Relaxed structures from a DFT study of the aqueous cleavage of the Si-N bond of SiF2-NH in the ring SiF2NH(SiH2NH)2 (a cluster model of silicon nitride) by HF; 3 further explicit waters

They can include metastable forms and fragments. Learned potentials proposed many of the starting structures.

The reactants' complex (3 F, 14 H, 3 N, 3 O and 3 Si atoms, singlet), relaxed in B3LYP-D4 in a continuum of water:
26
pbc="F F F"
F 1.737 1.644 0.977
Si 0.265 1.311 1.574
F 0.017 2.649 2.436
N -0.842 1.128 0.323
Si -1.819 -0.244 -0.088
N -1.129 -1.593 0.77
Si -0.469 -1.598 2.378
N 0.279 -0.042 2.58
F -0.944 2.988 -1.954
O 2.18 0.33 -1.665
O 1.268 -2.122 -0.873
O 0.324 1.388 -3.247
H -0.904 1.904 -0.349
H -3.241 -0.025 0.283
H -1.756 -0.496 -1.546
H -1.564 -2.488 0.52
H -1.501 -1.805 3.424
H 0.525 -2.691 2.495
H 0.765 0.079 3.474
H -0.415 2.315 -2.511
H 2.222 0.869 -0.859
H 1.874 -0.56 -1.355
H 1.901 -2.588 -0.306
H 0.476 -1.983 -0.306
H -0.259 0.662 -3.524
H 1.014 0.968 -2.651

The products' complex (3 F, 14 H, 3 N, 3 O and 3 Si atoms, singlet), relaxed in B3LYP-D4 in a continuum of water:
26
pbc="F F F"
F -1.609 2.649 -1.106
Si -0.818 1.296 -1.602
F -0.948 0.687 0.041
N -1.693 -0.085 -2.142
Si -2.035 -1.496 -1.213
N -0.627 -2.29 -0.55
Si 0.303 -1.924 0.822
N 1.661 -0.741 0.437
F -0.667 1.941 -3.169
O 0.844 1.305 -1.354
O 2.172 0.724 2.793
O -0.23 1.962 2.342
H -1.843 -0.158 -3.147
H -2.942 -1.21 -0.08
H -2.665 -2.472 -2.134
H -0.236 -3.019 -1.153
H 1.046 -3.106 1.3
H -0.474 -1.271 1.884
H 2.484 -1.209 0.036
H 2.898 1.362 2.721
H 1.38 0.006 -0.242
H -0.179 2.912 2.156
H 1.98 -0.237 1.304
H 1.344 1.258 2.685
H 1.37 1.564 -2.125
H -0.515 1.554 1.496

An intermediate (3 F, 14 H, 3 N, 3 O and 3 Si atoms, singlet), relaxed in B3LYP-D4 in a continuum of water:
26
pbc="F F F"
F 0.873 2.54 -0.672
Si 1.683 1.076 -1.023
F 2.571 -0.386 -1.422
N 1.854 0.625 0.652
Si 1.841 -1.041 1.022
N 0.551 -1.889 -0.013
Si 0.133 -1.327 -1.735
N 0.312 0.367 -1.833
F 2.828 1.93 -1.822
O -2.829 0.558 0.159
O -1.264 2.622 1.033
O -1.839 -1.638 1.397
H -2.246 -0.822 1.002
H 1.366 -1.244 2.406
H 3.075 -1.803 0.778
H 0.776 -2.895 -0.048
H -1.29 -1.694 -1.885
H 0.978 -2.152 -2.611
H -0.551 0.91 -1.848
H 1.444 1.245 1.349
H -2.308 1.342 0.469
H -3.751 0.766 0.37
H -0.5 2.667 0.421
H -1.679 3.497 0.984
H -1.677 -1.417 2.326
H -0.349 -1.838 0.544

An intermediate (3 F, 14 H, 3 N, 3 O and 3 Si atoms, singlet), relaxed in B3LYP-D4 in a continuum of water:
26
pbc="F F F"
F 2.029 1.679 1.214
Si 0.742 1.46 0.12
F -0.315 1.834 1.314
N 1.263 -0.123 -0.275
Si 0.762 -1.496 -1.206
N -0.221 -0.901 -2.496
Si -0.625 0.743 -2.727
N -0.821 1.371 -1.05
F 1.232 2.758 -0.742
O 1.545 -0.117 3.316
O -0.755 -1.436 2.478
O -2.415 -0.442 0.503
H -0.713 -1.588 -3.069
H -0.006 -2.493 -0.419
H 1.998 -2.168 -1.681
H 0.05 -0.935 2.752
H -1.9 0.87 -3.461
H 0.42 1.585 -3.344
H -1.228 2.314 -1.058
H 2.147 -0.33 0.195
H -1.516 0.771 -0.55
H 1.806 0.591 2.696
H -0.413 -2.271 2.124
H -2.663 -1.226 -0.009
H -1.811 -0.782 1.208
H 1.41 0.33 4.165

An intermediate (3 F, 14 H, 3 N, 3 O and 3 Si atoms, singlet), relaxed in B3LYP-D4 in a continuum of water:
26
pbc="F F F"
F -0.193 2.558 0.008
Si -0.107 0.884 -0.206
F 0.314 1.125 -1.829
N -0.681 0.584 1.456
Si -0.323 -0.749 2.464
N 1.417 -0.786 2.51
Si 2.28 0.571 1.938
N 1.811 0.911 0.22
F 0.049 -0.812 -0.465
O -1.891 0.851 -0.848
O -0.426 -2.096 -2.815
O -2.291 -0.156 -3.2
H -1.115 1.383 1.914
H -0.811 -2.077 2.014
H -0.922 -0.486 3.801
H 1.935 -1.621 2.784
H 3.731 0.288 1.96
H 1.984 1.84 2.635
H 2.172 1.83 -0.064
H -0.137 -1.672 -1.979
H 0.343 -2.044 -3.404
H -2.499 0.429 -0.219
H 2.267 0.242 -0.41
H -1.66 -0.921 -3.19
H -2.075 0.466 -1.775
H -3.174 -0.544 -3.3

An intermediate (3 F, 14 H, 3 N, 3 O and 3 Si atoms, singlet), relaxed in B3LYP-D4 in a continuum of water:
26
pbc="F F F"
F 2.155 0.625 -0.063
Si 1.049 0.266 -1.216
F 1.277 1.105 -2.599
N 0.04 1.797 -0.538
Si -1.625 2.098 -1.156
N -2.518 0.758 -0.587
Si -1.9 -0.849 -0.45
N -0.268 -0.815 -1.031
F 2.068 -0.979 -1.777
O 2.397 -2.662 0.456
O -0.135 1.11 2.243
O 0.793 -1.481 2.399
H 0.636 2.621 -0.688
H -1.487 2.207 -2.623
H -2.149 3.355 -0.586
H -3.428 0.95 -0.165
H -2.012 -1.302 0.959
H -2.637 -1.83 -1.287
H -0.009 -2.025 2.39
H -0.005 -1.744 -1.367
H 2.423 -2.146 -0.374
H 3.319 -2.708 0.749
H -0.007 1.677 0.499
H 0.423 1.641 2.83
H 1.361 -1.864 1.688
H 0.239 0.196 2.293

An intermediate (3 F, 14 H, 3 N, 3 O and 3 Si atoms, singlet), relaxed in B3LYP-D4 in a continuum of water:
26
pbc="F F F"
F -1.332 1.436 -1.997
Si -0.376 1.132 -0.635
F -0.154 2.808 -0.447
N -1.952 1.293 0.526
Si -2.835 -0.236 0.938
N -1.715 -1.438 1.399
Si -0.452 -1.877 0.284
N -0.478 -0.627 -0.879
F 0.56 0.904 0.793
O 1.185 1.21 -1.705
O 2.958 -0.647 -1.398
O 3.04 -0.131 1.267
H -2.596 1.955 0.075
H -3.741 0.063 2.068
H -3.606 -0.533 -0.285
H -1.752 -1.809 2.348
H -0.727 -3.159 -0.421
H 0.801 -2.061 1.058
H -0.715 -0.912 -1.827
H 1.654 2.06 -1.681
H 3.135 -0.549 -0.427
H 1.878 0.467 -1.611
H -1.646 1.766 1.384
H 3.794 -0.434 -1.84
H 2.939 -0.923 1.817
H 2.134 0.239 1.193
